Relaxed crystal structures

CaLaO2 (I41/amd), relaxed in r2SCAN:
{"group": "I4_1/amd", "origin": 1, "cell": {"a": 4.997, "c": 9.994}, "sites": [["La", "4a", 0, 0, 0], ["Ca", "4b", 0, 0, 0.5], ["O", "8e", 0, 0, 0.259]]}

Ca3NdO4 (R-3m), relaxed in r2SCAN:
{"group": "R-3m", "cell": {"a": 3.411, "c": 34.073}, "sites": [["Nd", "3a", 0, 0, 0], ["Ca", "3b", 0, 0, 0.5], ["Ca", "6c", 0, 0, 0.2475], ["O", "6c", 0, 0, 0.3791], ["O", "6c", 0, 0, 0.1262]]}

Ca4NdO5 (I4/m), relaxed in r2SCAN:
{"group": "I4/m", "cell": {"a": 7.667, "c": 4.853}, "sites": [["Nd", "2a", 0, 0, 0], ["Ca", "8h", 0.1976, 0.4008, 0], ["O", "2b", 0, 0, 0.5], ["O", "8h", 0.1021, 0.6972, 0]]}

Ca4NdO5 (C2/m), relaxed in r2SCAN:
{"group": "C2/m", "cell": {"a": 11.442, "b": 3.401, "c": 8.447, "beta": 119.88}, "sites": [["Nd", "2a", 0, 0, 0], ["Ca", "4i", 0.8018, 0, 0.2037], ["Ca", "4i", 0.6006, 0, 0.405], ["O", "2c", 0, 0, 0.5], ["O", "4i", 0.1999, 0, 0.3034], ["O", "4i", 0.3952, 0, 0.1068]]}

Ca7Nb8O24 (Pm), relaxed in r2SCAN:
{"group": "Pm", "cell": {"a": 7.856, "b": 7.858, "c": 7.844, "beta": 91.22}, "sites": [["Ca", "1a", 0.521, 0, 0.47], ["Ca", "1a", 0.5356, 0, 0.975], ["Ca", "1a", 0.0326, 0, 0.4763], ["Ca", "1b", 0.9865, 0.5, 0.0237], ["Ca", "1b", 0.4866, 0.5, 0.5245], ["Ca", "1b", 0.4791, 0.5, 0.0132], ["Ca", "1b", 0.9804, 0.5, 0.5169], ["Nb", "2c", 0.2552, 0.2474, 0.2428], ["Nb", "2c", 0.7601, 0.2483, 0.7482], ["Nb", "2c", 0.2535, 0.2472, 0.7483], ["Nb", "2c", 0.7565, 0.2489, 0.244], ["O", "1a", 0.2922, 0, 0.7883], ["O", "1a", 0.7818, 0, 0.3013], ["O", "1a", 0.7047, 0, 0.7151], ["O", "1a", 0.2154, 0, 0.2258], ["O", "1b", 0.7262, 0.5, 0.1979], ["O", "1b", 0.2284, 0.5, 0.6927], ["O", "1b", 0.3113, 0.5, 0.276], ["O", "1b", 0.8087, 0.5, 0.7743], ["O", "2c", 0.505, 0.2068, 0.1994], ["O", "2c", 1.0052, 0.2178, 0.6887], ["O", "2c", 0.7924, 0.2183, -0.0033], ["O", "2c", 0.3022, 0.2099, 0.4971], ["O", "2c", 0.5074, 0.2916, 0.7898], ["O", "2c", 0.0077, 0.2934, 0.2905], ["O", "2c", 0.2183, 0.3019, 0.9938], ["O", "2c", 0.7081, 0.2927, 0.4946]]}

Ca4DyO5 (I4/m), relaxed in r2SCAN:
{"group": "I4/m", "cell": {"a": 7.571, "c": 4.776}, "sites": [["Dy", "2a", 0, 0, 0], ["Ca", "8h", 0.1987, 0.4014, 0], ["O", "2b", 0, 0, 0.5], ["O", "8h", 0.0975, 0.7075, 0]]}

Ca4DyO5 (I4/m), relaxed in HSE06:
{"group": "I4/m", "cell": {"a": 7.572, "c": 4.781}, "sites": [["Dy", "2a", 0, 0, 0], ["Ca", "8h", 0.1991, 0.4015, 0], ["O", "2b", 0, 0, 0.5], ["O", "8h", 0.0973, 0.7075, 0]]}

Ca4DyO5 (R-3m), relaxed in r2SCAN:
{"group": "R-3m", "cell": {"a": 3.376, "c": 41.657}, "sites": [["Dy", "3a", 0, 0, 0], ["Ca", "6c", 0, 0, 0.4005], ["Ca", "6c", 0, 0, 0.1999], ["O", "6c", 0, 0, 0.3004], ["O", "6c", 0, 0, 0.1], ["O", "3b", 0, 0, 0.5]]}

Ca4DyO5 (P63/mmc), relaxed in r2SCAN:
{"group": "P6_3/mmc", "cell": {"a": 3.373, "c": 28.057}, "sites": [["Dy", "2d", "2/3", "1/3", 0.25], ["Ca", "4f", "1/3", "2/3", 0.0495], ["Ca", "4e", 0, 0, 0.1483], ["O", "2a", 0, 0, 0], ["O", "4f", "2/3", "1/3", 0.099], ["O", "4f", "1/3", "2/3", 0.1973]]}
